Relaxed structures from a DFT study of the reaction SiH3CH3(g) + H* → SiH2CH3* + H2(g) (exchange with a surface group; the two bonds swap partners) at a surface Ge atom next to Ge on H-covered Si(001)-2×1

They can include metastable forms, forms that only their symmetry keeps from distorting, and reference structures, such as a clean host or a free molecule. Many lattices were held, and may come from another functional. Learned potentials proposed many of the starting structures, and made any amorphous part.

A slab (1 C, 2 Ge, 54 H and 111 Si atoms), relaxed in r2SCAN+rVV10 with the first 64 atoms held:
168
Lattice="15.3748 0 0 0 15.3748 0 0 0 27.5" pbc="T T F"
H 1.922 0.789 6
H 5.766 0.789 6
H 9.609 0.789 6
H 13.453 0.789 6
H 1.922 3.055 6
H 5.766 3.055 6
H 9.609 3.055 6
H 13.453 3.055 6
H 1.922 4.633 6
H 5.766 4.633 6
H 9.609 4.633 6
H 13.453 4.633 6
H 1.922 6.899 6
H 5.766 6.899 6
H 9.609 6.899 6
H 13.453 6.899 6
H 1.922 8.476 6
H 5.766 8.476 6
H 9.609 8.476 6
H 13.453 8.476 6
H 1.922 10.742 6
H 5.766 10.742 6
H 9.609 10.742 6
H 13.453 10.742 6
H 1.922 12.32 6
H 5.766 12.32 6
H 9.609 12.32 6
H 13.453 12.32 6
H 1.922 14.586 6
H 5.766 14.586 6
H 9.609 14.586 6
H 13.453 14.586 6
Si 1.922 1.922 6.968
Si 5.766 1.922 6.968
Si 9.609 1.922 6.968
Si 13.453 1.922 6.968
Si 1.922 5.766 6.968
Si 5.766 5.766 6.968
Si 9.609 5.766 6.968
Si 13.453 5.766 6.968
Si 1.922 9.609 6.968
Si 5.766 9.609 6.968
Si 9.609 9.609 6.968
Si 13.453 9.609 6.968
Si 1.922 13.453 6.968
Si 5.766 13.453 6.968
Si 9.609 13.453 6.968
Si 13.453 13.453 6.968
Si 0 1.922 8.327
Si 3.844 1.922 8.327
Si 7.687 1.922 8.327
Si 11.531 1.922 8.327
Si 0 5.766 8.327
Si 3.844 5.766 8.327
Si 7.687 5.766 8.327
Si 11.531 5.766 8.327
Si 0 9.609 8.327
Si 3.844 9.609 8.327
Si 7.687 9.609 8.327
Si 11.531 9.609 8.327
Si 0 13.453 8.327
Si 3.844 13.453 8.327
Si 7.687 13.453 8.327
Si 11.531 13.453 8.327
Si 3.878 0 9.681
Si 7.655 0.001 9.681
Si 11.565 0.001 9.681
Si 15.343 0.001 9.68
Si 3.878 3.843 9.682
Si 7.656 3.844 9.683
Si 11.563 3.844 9.682
Si 15.344 3.843 9.68
Si 3.88 7.688 9.685
Si 7.658 7.688 9.687
Si 11.562 7.688 9.685
Si 15.343 7.688 9.684
Si 3.877 11.531 9.682
Si 7.655 11.531 9.684
Si 11.563 11.531 9.682
Si 15.345 11.532 9.68
Si 1.922 -0.001 10.952
Si 9.61 0.004 10.95
Si 1.924 3.841 10.953
Si 9.611 3.848 10.957
Si 1.924 7.687 10.956
Si 9.61 7.692 10.966
Si 1.923 11.529 10.955
Si 9.609 11.531 10.958
Si 5.767 0.002 11.121
Si 13.455 0.002 11.12
Si 5.766 3.844 11.122
Si 13.456 3.841 11.117
Si 5.77 7.69 11.129
Si 13.452 7.688 11.123
Si 5.766 11.531 11.124
Si 13.455 11.535 11.117
Si 1.924 1.92 12.267
Si 9.611 1.924 12.266
Si 1.924 5.763 12.267
Si 9.612 5.767 12.277
Si 1.927 9.608 12.272
Si 9.609 9.615 12.283
Si 1.922 13.453 12.264
Si 9.611 13.458 12.264
Si 5.768 1.923 12.523
Si 13.456 1.922 12.521
Si 5.766 5.764 12.526
Si 13.458 5.759 12.516
Si 5.767 9.614 12.532
Si 13.458 9.617 12.517
Si 5.768 13.455 12.521
Si 13.456 13.456 12.519
Si 0.112 1.921 13.76
Si 3.736 1.922 13.761
Si 7.8 1.92 13.76
Si 11.424 1.92 13.758
Si 7.796 5.745 13.765
Si 11.434 5.741 13.756
Si 0.11 5.761 13.757
Si 3.734 5.764 13.762
Si 0.11 9.611 13.757
Si 3.737 9.609 13.773
Si 7.794 9.637 13.777
Si 11.434 9.642 13.758
Si 0.111 13.454 13.758
Si 3.734 13.456 13.754
Si 7.801 13.462 13.757
Si 11.425 13.463 13.755
Si 0.72 0 14.978
Si 3.128 -0.001 14.977
Si 8.41 0.003 14.978
Si 10.816 0.003 14.977
Si 0.719 3.842 14.979
Si 3.126 3.843 14.98
Si 8.409 3.833 14.984
Si 10.817 3.833 14.982
Si 0.709 7.686 14.971
Si 3.113 7.683 14.977
Ge 8.387 7.688 15.03
Ge 10.874 7.69 15.019
Si 0.717 11.533 14.976
Si 3.123 11.538 14.974
Si 8.412 11.554 14.988
Si 10.82 11.552 14.982
H 7.874 0.001 16.371
H 11.353 0.002 16.37
H 0.184 3.842 16.372
H 3.66 3.843 16.374
H 7.874 3.832 16.378
H 11.355 3.834 16.375
H 0.177 7.685 16.366
H 3.618 7.664 16.38
H 5.724 9.576 16.425
H 0.185 11.532 16.371
H 3.652 11.563 16.367
H 7.884 11.569 16.383
H 11.359 11.554 16.373
H 0.186 15.373 16.372
H 3.663 15.369 16.371
H 7.855 7.669 16.471
H 11.435 7.689 16.451
Si 5.737 9.223 17.871
H 5.701 7.743 17.984
H 3.341 9.683 18.313
H 7.022 9.701 18.444
H 4.338 11.081 18.735
C 4.288 9.99 18.765
H 4.278 9.68 19.813

A slab (1 C, 2 Ge, 54 H and 111 Si atoms), relaxed in r2SCAN+rVV10 with the first 64 atoms held:
168
Lattice="15.3748 0 0 0 15.3748 0 0 0 27.5" pbc="T T F"
H 1.922 0.789 6
H 5.766 0.789 6
H 9.609 0.789 6
H 13.453 0.789 6
H 1.922 3.055 6
H 5.766 3.055 6
H 9.609 3.055 6
H 13.453 3.055 6
H 1.922 4.633 6
H 5.766 4.633 6
H 9.609 4.633 6
H 13.453 4.633 6
H 1.922 6.899 6
H 5.766 6.899 6
H 9.609 6.899 6
H 13.453 6.899 6
H 1.922 8.476 6
H 5.766 8.476 6
H 9.609 8.476 6
H 13.453 8.476 6
H 1.922 10.742 6
H 5.766 10.742 6
H 9.609 10.742 6
H 13.453 10.742 6
H 1.922 12.32 6
H 5.766 12.32 6
H 9.609 12.32 6
H 13.453 12.32 6
H 1.922 14.586 6
H 5.766 14.586 6
H 9.609 14.586 6
H 13.453 14.586 6
Si 1.922 1.922 6.968
Si 5.766 1.922 6.968
Si 9.609 1.922 6.968
Si 13.453 1.922 6.968
Si 1.922 5.766 6.968
Si 5.766 5.766 6.968
Si 9.609 5.766 6.968
Si 13.453 5.766 6.968
Si 1.922 9.609 6.968
Si 5.766 9.609 6.968
Si 9.609 9.609 6.968
Si 13.453 9.609 6.968
Si 1.922 13.453 6.968
Si 5.766 13.453 6.968
Si 9.609 13.453 6.968
Si 13.453 13.453 6.968
Si 0 1.922 8.327
Si 3.844 1.922 8.327
Si 7.687 1.922 8.327
Si 11.531 1.922 8.327
Si 0 5.766 8.327
Si 3.844 5.766 8.327
Si 7.687 5.766 8.327
Si 11.531 5.766 8.327
Si 0 9.609 8.327
Si 3.844 9.609 8.327
Si 7.687 9.609 8.327
Si 11.531 9.609 8.327
Si 0 13.453 8.327
Si 3.844 13.453 8.327
Si 7.687 13.453 8.327
Si 11.531 13.453 8.327
Si 3.876 0 9.682
Si 7.654 0 9.682
Si 11.564 0 9.682
Si 15.342 0 9.682
Si 3.875 3.843 9.681
Si 7.655 3.844 9.683
Si 11.563 3.843 9.682
Si 15.342 3.844 9.683
Si 3.877 7.687 9.683
Si 7.656 7.687 9.685
Si 11.563 7.687 9.684
Si 15.341 7.687 9.684
Si 3.876 11.532 9.681
Si 7.656 11.531 9.683
Si 11.565 11.532 9.681
Si 15.343 11.531 9.683
Si 1.922 0.001 10.955
Si 9.609 0 10.953
Si 1.922 3.844 10.955
Si 9.61 3.844 10.956
Si 1.922 7.688 10.955
Si 9.61 7.687 10.96
Si 1.923 11.531 10.955
Si 9.611 11.531 10.955
Si 5.765 0 11.122
Si 13.453 0 11.122
Si 5.764 3.842 11.12
Si 13.453 3.843 11.122
Si 5.766 7.687 11.124
Si 13.451 7.688 11.125
Si 5.764 11.533 11.12
Si 13.454 11.532 11.122
Si 1.921 1.923 12.269
Si 9.609 1.921 12.268
Si 1.921 5.766 12.269
Si 9.609 5.764 12.274
Si 1.924 9.609 12.27
Si 9.613 9.611 12.271
Si 1.923 13.453 12.268
Si 9.609 13.454 12.267
Si 5.764 1.922 12.522
Si 13.453 1.921 12.523
Si 5.763 5.761 12.52
Si 13.452 5.763 12.524
Si 5.765 9.614 12.52
Si 13.453 9.612 12.525
Si 5.765 13.454 12.522
Si 13.454 13.453 12.523
Si 7.796 9.625 13.748
Si 0.109 1.922 13.762
Si 3.734 1.922 13.762
Si 7.796 1.917 13.76
Si 11.421 1.916 13.761
Si 7.792 5.749 13.754
Si 11.422 5.743 13.764
Si 0.109 5.765 13.762
Si 3.734 5.765 13.762
Si 0.111 9.61 13.762
Si 3.736 9.609 13.764
Si 11.423 9.631 13.764
Si 0.111 13.453 13.761
Si 3.735 13.453 13.761
Si 7.796 13.457 13.76
Si 11.422 13.459 13.76
Si 0.719 0 14.979
Si 3.126 0 14.979
Si 8.405 0 14.979
Si 10.812 0 14.98
Si 0.718 3.844 14.98
Si 3.126 3.844 14.98
Si 8.401 3.836 14.979
Si 10.809 3.83 14.982
Si 0.719 7.687 14.979
Si 3.127 7.686 14.981
Ge 10.828 7.687 15.03
Si 0.72 11.531 14.979
Si 3.128 11.531 14.981
Si 8.402 11.538 14.976
Si 10.81 11.544 14.981
Ge 8.324 7.689 15.054
H 0.185 -0.001 16.373
H 3.66 0 16.373
H 7.869 -0.001 16.373
H 11.347 0 16.373
H 0.184 3.844 16.374
H 3.66 3.845 16.374
H 7.867 3.837 16.374
H 11.342 3.833 16.377
H 0.186 7.687 16.374
H 3.659 7.683 16.376
H 0.185 11.531 16.373
H 3.662 11.532 16.375
H 7.868 11.533 16.371
H 11.342 11.542 16.376
H 11.398 7.685 16.461
Si 7.359 7.745 17.232
H 6.424 8.901 17.276
H 6.557 6.505 17.42
H 9.255 8.809 18.418
H 9.353 7.049 18.531
C 8.666 7.899 18.559
H 12.147 9.296 18.649
H 12.092 9.39 19.385
H 8.21 7.938 19.552

A slab (1 C, 2 Ge, 54 H and 111 Si atoms), relaxed in r2SCAN+rVV10 with the first 64 atoms held:
168
Lattice="15.3748 0 0 0 15.3748 0 0 0 27.5" pbc="T T F"
H 1.922 0.789 6
H 5.766 0.789 6
H 9.609 0.789 6
H 13.453 0.789 6
H 1.922 3.055 6
H 5.766 3.055 6
H 9.609 3.055 6
H 13.453 3.055 6
H 1.922 4.633 6
H 5.766 4.633 6
H 9.609 4.633 6
H 13.453 4.633 6
H 1.922 6.899 6
H 5.766 6.899 6
H 9.609 6.899 6
H 13.453 6.899 6
H 1.922 8.476 6
H 5.766 8.476 6
H 9.609 8.476 6
H 13.453 8.476 6
H 1.922 10.742 6
H 5.766 10.742 6
H 9.609 10.742 6
H 13.453 10.742 6
H 1.922 12.32 6
H 5.766 12.32 6
H 9.609 12.32 6
H 13.453 12.32 6
H 1.922 14.586 6
H 5.766 14.586 6
H 9.609 14.586 6
H 13.453 14.586 6
Si 1.922 1.922 6.968
Si 5.766 1.922 6.968
Si 9.609 1.922 6.968
Si 13.453 1.922 6.968
Si 1.922 5.766 6.968
Si 5.766 5.766 6.968
Si 9.609 5.766 6.968
Si 13.453 5.766 6.968
Si 1.922 9.609 6.968
Si 5.766 9.609 6.968
Si 9.609 9.609 6.968
Si 13.453 9.609 6.968
Si 1.922 13.453 6.968
Si 5.766 13.453 6.968
Si 9.609 13.453 6.968
Si 13.453 13.453 6.968
Si 0 1.922 8.327
Si 3.844 1.922 8.327
Si 7.687 1.922 8.327
Si 11.531 1.922 8.327
Si 0 5.766 8.327
Si 3.844 5.766 8.327
Si 7.687 5.766 8.327
Si 11.531 5.766 8.327
Si 0 9.609 8.327
Si 3.844 9.609 8.327
Si 7.687 9.609 8.327
Si 11.531 9.609 8.327
Si 0 13.453 8.327
Si 3.844 13.453 8.327
Si 7.687 13.453 8.327
Si 11.531 13.453 8.327
Si 3.876 0 9.682
Si 7.654 0 9.681
Si 11.564 0 9.681
Si 15.342 0 9.681
Si 3.877 3.843 9.681
Si 7.655 3.844 9.683
Si 11.562 3.843 9.682
Si 15.343 3.842 9.679
Si 3.878 7.688 9.685
Si 7.656 7.688 9.687
Si 11.561 7.688 9.686
Si 15.342 7.688 9.684
Si 3.877 11.531 9.682
Si 7.655 11.53 9.684
Si 11.562 11.531 9.683
Si 15.344 11.532 9.681
Si 1.921 0 10.953
Si 9.609 -0.001 10.951
Si 1.922 3.842 10.952
Si 9.609 3.844 10.957
Si 1.923 7.689 10.956
Si 9.609 7.688 10.966
Si 1.923 11.53 10.955
Si 9.609 11.528 10.959
Si 5.765 -0.001 11.122
Si 13.453 0 11.12
Si 5.765 3.843 11.122
Si 13.454 3.839 11.116
Si 5.768 7.689 11.13
Si 13.451 7.687 11.123
Si 5.764 11.529 11.125
Si 13.454 11.534 11.117
Si 1.922 1.921 12.268
Si 9.609 1.919 12.266
Si 1.922 5.763 12.265
Si 9.61 5.763 12.278
Si 1.926 9.61 12.273
Si 9.607 9.611 12.284
Si 1.921 13.453 12.266
Si 9.609 13.454 12.266
Si 5.765 1.921 12.523
Si 13.454 1.92 12.521
Si 5.764 5.762 12.526
Si 13.456 5.757 12.515
Si 5.763 9.611 12.534
Si 13.457 9.616 12.517
Si 5.764 13.453 12.522
Si 13.453 13.454 12.52
Si 0.109 1.921 13.76
Si 3.733 1.922 13.762
Si 7.797 1.915 13.759
Si 11.422 1.915 13.757
Si 7.794 5.739 13.765
Si 11.433 5.735 13.756
Si 0.108 5.761 13.755
Si 3.731 5.763 13.76
Si 0.108 9.612 13.758
Si 3.734 9.609 13.777
Si 7.792 9.631 13.776
Si 11.434 9.638 13.758
Si 0.109 13.453 13.759
Si 3.732 13.453 13.759
Si 7.797 13.458 13.758
Si 11.422 13.459 13.758
Si 0.717 -0.001 14.978
Si 3.124 -0.001 14.978
Si 8.406 -0.001 14.978
Si 10.813 -0.001 14.978
Si 0.717 3.843 14.978
Si 3.124 3.843 14.98
Si 8.407 3.826 14.984
Si 10.815 3.827 14.982
Si 0.705 7.685 14.971
Si 3.108 7.68 14.976
Ge 8.389 7.682 15.029
Ge 10.877 7.685 15.017
Si 0.715 11.532 14.979
Si 3.121 11.537 14.983
Si 8.409 11.548 14.984
Si 10.816 11.547 14.983
H 0.183 -0.001 16.372
H 11.349 0 16.371
H 0.18 3.844 16.371
H 3.658 3.844 16.373
H 7.872 3.826 16.378
H 11.353 3.828 16.374
H 0.172 7.682 16.365
H 3.609 7.653 16.38
H 11.436 7.685 16.45
H 5.74 9.498 16.395
H 0.178 11.533 16.372
H 11.352 11.548 16.376
H 3.648 11.558 16.379
H 7.879 11.561 16.379
H 3.658 15.373 16.372
H 7.871 15.372 16.371
H 7.865 7.662 16.474
Si 5.631 9.138 17.837
H 5.687 7.66 17.95
H 4.3 9.591 18.317
H 7.98 9.622 18.466
C 6.997 9.933 18.829
H 6.944 11.023 18.765
H 6.921 9.652 19.883

A slab (1 C, 2 Ge, 54 H and 111 Si atoms), relaxed in r2SCAN+rVV10 with the first 64 atoms held:
168
Lattice="15.3748 0 0 0 15.3748 0 0 0 27.5" pbc="T T F"
H 1.922 0.789 6
H 5.766 0.789 6
H 9.609 0.789 6
H 13.453 0.789 6
H 1.922 3.055 6
H 5.766 3.055 6
H 9.609 3.055 6
H 13.453 3.055 6
H 1.922 4.633 6
H 5.766 4.633 6
H 9.609 4.633 6
H 13.453 4.633 6
H 1.922 6.899 6
H 5.766 6.899 6
H 9.609 6.899 6
H 13.453 6.899 6
H 1.922 8.476 6
H 5.766 8.476 6
H 9.609 8.476 6
H 13.453 8.476 6
H 1.922 10.742 6
H 5.766 10.742 6
H 9.609 10.742 6
H 13.453 10.742 6
H 1.922 12.32 6
H 5.766 12.32 6
H 9.609 12.32 6
H 13.453 12.32 6
H 1.922 14.586 6
H 5.766 14.586 6
H 9.609 14.586 6
H 13.453 14.586 6
Si 1.922 1.922 6.968
Si 5.766 1.922 6.968
Si 9.609 1.922 6.968
Si 13.453 1.922 6.968
Si 1.922 5.766 6.968
Si 5.766 5.766 6.968
Si 9.609 5.766 6.968
Si 13.453 5.766 6.968
Si 1.922 9.609 6.968
Si 5.766 9.609 6.968
Si 9.609 9.609 6.968
Si 13.453 9.609 6.968
Si 1.922 13.453 6.968
Si 5.766 13.453 6.968
Si 9.609 13.453 6.968
Si 13.453 13.453 6.968
Si 0 1.922 8.327
Si 3.844 1.922 8.327
Si 7.687 1.922 8.327
Si 11.531 1.922 8.327
Si 0 5.766 8.327
Si 3.844 5.766 8.327
Si 7.687 5.766 8.327
Si 11.531 5.766 8.327
Si 0 9.609 8.327
Si 3.844 9.609 8.327
Si 7.687 9.609 8.327
Si 11.531 9.609 8.327
Si 0 13.453 8.327
Si 3.844 13.453 8.327
Si 7.687 13.453 8.327
Si 11.531 13.453 8.327
Si 3.877 0 9.683
Si 7.654 0 9.683
Si 11.565 0.001 9.682
Si 15.343 0 9.682
Si 3.878 3.844 9.681
Si 7.655 3.843 9.684
Si 11.562 3.844 9.682
Si 15.344 3.843 9.68
Si 3.877 7.687 9.685
Si 7.655 7.687 9.686
Si 11.561 7.688 9.685
Si 15.342 7.688 9.684
Si 3.878 11.531 9.681
Si 7.655 11.531 9.683
Si 11.563 11.532 9.681
Si 15.346 11.532 9.68
Si 1.923 -0.001 10.955
Si 9.61 0.001 10.953
Si 1.924 3.843 10.954
Si 9.609 3.844 10.956
Si 1.923 7.687 10.955
Si 9.608 7.687 10.963
Si 1.924 11.532 10.954
Si 9.61 11.53 10.955
Si 5.766 0.001 11.124
Si 13.455 0.002 11.12
Si 5.765 3.842 11.122
Si 13.455 3.839 11.116
Si 5.767 7.687 11.129
Si 13.451 7.687 11.122
Si 5.765 11.532 11.123
Si 13.456 11.538 11.114
Si 1.923 1.922 12.267
Si 9.609 1.921 12.269
Si 1.923 5.764 12.267
Si 9.609 5.763 12.276
Si 1.923 9.61 12.269
Si 9.608 9.612 12.274
Si 1.922 13.452 12.268
Si 9.611 13.454 12.266
Si 5.765 1.922 12.525
Si 13.455 1.922 12.52
Si 5.765 5.762 12.526
Si 13.455 5.756 12.513
Si 5.763 9.613 12.528
Si 13.457 9.619 12.51
Si 5.766 13.453 12.522
Si 13.455 13.456 12.518
Si 11.433 9.641 13.75
Si 0.11 1.922 13.759
Si 3.734 1.923 13.762
Si 7.798 1.917 13.762
Si 11.423 1.918 13.759
Si 7.792 5.74 13.765
Si 11.434 5.736 13.753
Si 0.107 5.761 13.754
Si 3.733 5.764 13.763
Si 0.105 9.615 13.752
Si 3.733 9.61 13.769
Si 7.792 9.636 13.765
Si 0.111 13.455 13.759
Si 3.734 13.453 13.76
Si 7.798 13.459 13.759
Si 11.424 13.46 13.755
Si 0.719 0.001 14.979
Si 3.127 0.001 14.979
Si 8.408 0 14.979
Si 10.817 0 14.978
Si 0.719 3.844 14.98
Si 3.127 3.844 14.985
Si 8.408 3.829 14.987
Si 10.817 3.831 14.983
Si 0.701 7.688 14.965
Si 3.104 7.685 14.973
Ge 8.391 7.688 15.016
Ge 10.876 7.69 15.009
Si 0.716 11.533 14.977
Si 3.122 11.535 14.981
Si 8.411 11.549 14.984
Si 10.82 11.546 14.98
H 0.187 -0.001 16.373
H 3.66 -0.001 16.373
H 11.352 0 16.37
H 0.182 3.846 16.372
H 3.662 3.846 16.378
H 7.875 3.828 16.381
H 11.356 3.833 16.374
H 0.172 7.687 16.361
H 3.594 7.672 16.378
H 11.428 7.692 16.445
H 0.181 11.531 16.371
H 3.653 11.544 16.376
H 11.356 11.542 16.373
H 7.881 11.553 16.379
H 7.874 15.371 16.373
H 7.882 7.686 16.464
H 6.272 9.469 17.157
H 5.663 6.493 17.3
H 4.595 9.405 17.716
C 5.629 9.192 17.998
Si 5.842 7.395 18.467
H 5.885 9.838 18.841
H 7.199 7.156 19.022
H 4.844 7.014 19.498

A slab (1 C, 2 Ge, 54 H and 111 Si atoms), relaxed in r2SCAN+rVV10 with the first 64 atoms held:
168
Lattice="15.3748 0 0 0 15.3748 0 0 0 27.5" pbc="T T F"
H 1.922 0.789 6
H 5.766 0.789 6
H 9.609 0.789 6
H 13.453 0.789 6
H 1.922 3.055 6
H 5.766 3.055 6
H 9.609 3.055 6
H 13.453 3.055 6
H 1.922 4.633 6
H 5.766 4.633 6
H 9.609 4.633 6
H 13.453 4.633 6
H 1.922 6.899 6
H 5.766 6.899 6
H 9.609 6.899 6
H 13.453 6.899 6
H 1.922 8.476 6
H 5.766 8.476 6
H 9.609 8.476 6
H 13.453 8.476 6
H 1.922 10.742 6
H 5.766 10.742 6
H 9.609 10.742 6
H 13.453 10.742 6
H 1.922 12.32 6
H 5.766 12.32 6
H 9.609 12.32 6
H 13.453 12.32 6
H 1.922 14.586 6
H 5.766 14.586 6
H 9.609 14.586 6
H 13.453 14.586 6
Si 1.922 1.922 6.968
Si 5.766 1.922 6.968
Si 9.609 1.922 6.968
Si 13.453 1.922 6.968
Si 1.922 5.766 6.968
Si 5.766 5.766 6.968
Si 9.609 5.766 6.968
Si 13.453 5.766 6.968
Si 1.922 9.609 6.968
Si 5.766 9.609 6.968
Si 9.609 9.609 6.968
Si 13.453 9.609 6.968
Si 1.922 13.453 6.968
Si 5.766 13.453 6.968
Si 9.609 13.453 6.968
Si 13.453 13.453 6.968
Si 0 1.922 8.327
Si 3.844 1.922 8.327
Si 7.687 1.922 8.327
Si 11.531 1.922 8.327
Si 0 5.766 8.327
Si 3.844 5.766 8.327
Si 7.687 5.766 8.327
Si 11.531 5.766 8.327
Si 0 9.609 8.327
Si 3.844 9.609 8.327
Si 7.687 9.609 8.327
Si 11.531 9.609 8.327
Si 0 13.453 8.327
Si 3.844 13.453 8.327
Si 7.687 13.453 8.327
Si 11.531 13.453 8.327
Si 3.876 0 9.682
Si 7.653 0 9.68
Si 11.565 0 9.68
Si 15.343 0 9.682
Si 3.876 3.843 9.681
Si 7.654 3.843 9.682
Si 11.564 3.843 9.682
Si 15.343 3.843 9.681
Si 3.879 7.688 9.684
Si 7.657 7.688 9.686
Si 11.561 7.688 9.686
Si 15.341 7.688 9.684
Si 3.877 11.531 9.682
Si 7.656 11.53 9.684
Si 11.563 11.53 9.683
Si 15.343 11.531 9.682
Si 9.609 0.001 10.948
Si 1.922 0 10.955
Si 1.922 3.844 10.955
Si 9.609 3.843 10.954
Si 1.923 7.687 10.955
Si 9.61 7.688 10.966
Si 1.923 11.531 10.955
Si 9.609 11.527 10.958
Si 5.764 0 11.121
Si 13.454 0 11.12
Si 5.764 3.841 11.12
Si 13.455 3.84 11.119
Si 5.769 7.688 11.127
Si 13.451 7.687 11.125
Si 5.765 11.532 11.122
Si 13.454 11.532 11.12
Si 1.922 1.922 12.268
Si 9.609 1.919 12.266
Si 1.922 5.765 12.269
Si 9.608 5.761 12.273
Si 1.923 9.61 12.269
Si 9.609 9.61 12.286
Si 1.922 13.453 12.269
Si 9.608 13.455 12.261
Si 5.765 1.92 12.523
Si 13.454 1.92 12.522
Si 5.764 5.761 12.522
Si 13.457 5.759 12.519
Si 5.766 9.613 12.527
Si 13.454 9.613 12.524
Si 5.765 13.453 12.522
Si 13.454 13.454 12.52
Si 0.11 1.922 13.761
Si 3.734 1.922 13.762
Si 7.798 1.914 13.759
Si 11.422 1.914 13.758
Si 7.792 5.739 13.761
Si 11.428 5.734 13.752
Si 0.11 5.764 13.762
Si 3.734 5.765 13.762
Si 0.111 9.61 13.761
Si 3.734 9.61 13.763
Si 7.792 9.633 13.774
Si 11.43 9.635 13.771
Si 0.109 13.453 13.761
Si 3.734 13.453 13.762
Si 7.798 13.458 13.755
Si 11.42 13.459 13.75
Si 0.718 0 14.979
Si 3.125 0 14.98
Si 0.719 3.843 14.98
Si 3.126 3.843 14.98
Si 8.406 3.827 14.982
Si 10.814 3.828 14.981
Si 0.718 7.688 14.978
Si 3.126 7.687 14.98
Ge 8.366 7.68 15.034
Ge 10.857 7.676 15.021
Si 0.717 11.531 14.98
Si 3.125 11.532 14.981
Si 8.405 11.551 14.988
Si 10.814 11.553 14.984
Si 8.407 15.372 14.977
Si 10.813 15.372 14.976
H 0.184 0 16.373
H 3.659 0.001 16.374
H 0.184 3.843 16.373
H 3.66 3.843 16.374
H 7.871 3.828 16.376
H 11.352 3.833 16.373
H 11.435 7.649 16.446
H 0.181 7.689 16.372
H 3.658 7.687 16.374
H 0.18 11.53 16.373
H 3.658 11.532 16.375
H 7.861 11.569 16.377
H 11.364 11.581 16.37
H 7.871 15.371 16.37
H 11.351 15.368 16.369
H 7.805 7.665 16.465
H 9.599 9.695 17.399
H 12.546 9.333 18.05
Si 10.156 9.288 18.715
H 9.985 7.818 18.843
H 12.068 10.859 18.802
C 11.953 9.774 18.855
H 12.371 9.437 19.808
H 9.352 9.948 19.775
